Relaxed crystal structures

Sr3SeO6 (R-3), relaxed in r2SCAN:
{"group": "R-3", "cell": {"a": 5.89, "c": 13.821}, "sites": [["Sr", "3a", 0, 0, 0], ["Sr", "6c", 0, 0, 0.2573], ["Se", "3b", 0, 0, 0.5], ["O", "18f", 0.0551, 0.4576, 0.2422]]}

Ca3SO6 (R-3), relaxed in r2SCAN:
{"group": "R-3", "cell": {"a": 5.487, "c": 12.897}, "sites": [["Ca", "3a", 0, 0, 0], ["Ca", "6c", 0, 0, 0.258], ["S", "3b", 0, 0, 0.5], ["O", "18f", 0.0568, 0.4573, 0.2417]]}

Ba3TeO6 (R-3), relaxed in r2SCAN:
{"group": "R-3", "cell": {"a": 6.322, "c": 14.81}, "sites": [["Ba", "3a", 0, 0, 0], ["Ba", "6c", 0, 0, 0.2564], ["Te", "3b", 0, 0, 0.5], ["O", "18f", 0.0573, 0.454, 0.2425]]}

Ba3SO6 (Fm-3m), relaxed in r2SCAN:
{"group": "Fm-3m", "cell": {"a": 8.381}, "sites": [["Ba", "4a", 0, 0, 0], ["Ba", "8c", 0.25, 0.25, 0.25], ["S", "4b", 0.5, 0.5, 0.5], ["O", "24e", 0.2981, 0, 0]]}

Ca3TeO6 (R-3), relaxed in PBEsol:
{"group": "R-3", "cell": {"a": 5.758, "c": 13.799}, "sites": [["Ca", "3a", 0, 0, 0], ["Ca", "6c", 0, 0, 0.2706], ["Te", "3b", 0, 0, 0.5], ["O", "18f", 0.0437, 0.4178, 0.2496]]}

Ba3CrO6 (R-3), relaxed in PBEsol:
{"group": "R-3", "cell": {"a": 6.183, "c": 14.064}, "sites": [["Ba", "3a", 0, 0, 0], ["Ba", "6c", 0, 0, 0.2587], ["Cr", "3b", 0, 0, 0.5], ["O", "18f", 0.0674, 0.4571, 0.2423]]}

Sr3SO6 (R-3), relaxed in r2SCAN:
{"group": "R-3", "cell": {"a": 5.705, "c": 13.638}, "sites": [["Sr", "3a", 0, 0, 0], ["Sr", "6c", 0, 0, 0.2531], ["S", "3b", 0, 0, 0.5], ["O", "18f", 0.0597, 0.4847, 0.2379]]}

Ca3SeO6 (R-3), relaxed in r2SCAN:
{"group": "R-3", "cell": {"a": 5.642, "c": 13.242}, "sites": [["Ca", "3a", 0, 0, 0], ["Ca", "6c", 0, 0, 0.263], ["Se", "3b", 0, 0, 0.5], ["O", "18f", 0.0504, 0.4375, 0.2456]]}

Sr3TeO6 (R-3), relaxed in PBEsol:
{"group": "R-3", "cell": {"a": 6.03, "c": 14.153}, "sites": [["Sr", "3a", 0, 0, 0], ["Sr", "6c", 0, 0, 0.2627], ["Te", "3b", 0, 0, 0.5], ["O", "18f", 0.0497, 0.4342, 0.2467]]}
